Relaxed crystal structures

K2BaOsO6 (R-3), relaxed in r2SCAN:
{"group": "R-3", "cell": {"a": 6.275, "c": 14.747}, "sites": [["K", "6c", 0, 0, 0.258], ["Ba", "3a", 0, 0, 0], ["Os", "3b", 0, 0, 0.5], ["O", "18f", 0.0667, 0.4652, 0.239]]}

Rb2BaOsO6 (R-3), relaxed in HSE06:
{"group": "R-3", "cell": {"a": 6.292, "c": 15.382}, "sites": [["Rb", "6c", 0, 0, 0.2503], ["Ba", "3a", 0, 0, 0], ["Os", "3b", 0, 0, 0.5], ["O", "18f", 0.059, 0.5159, 0.2355]]}

Rb2BaPuO6 (R-3), relaxed in r2SCAN:
{"group": "R-3", "cell": {"a": 6.45, "c": 15.653}, "sites": [["Rb", "6c", 0, 0, 0.2507], ["Ba", "3a", 0, 0, 0], ["Pu", "3b", 0, 0, 0.5], ["O", "18f", 0.0492, 0.4887, 0.2388]]}
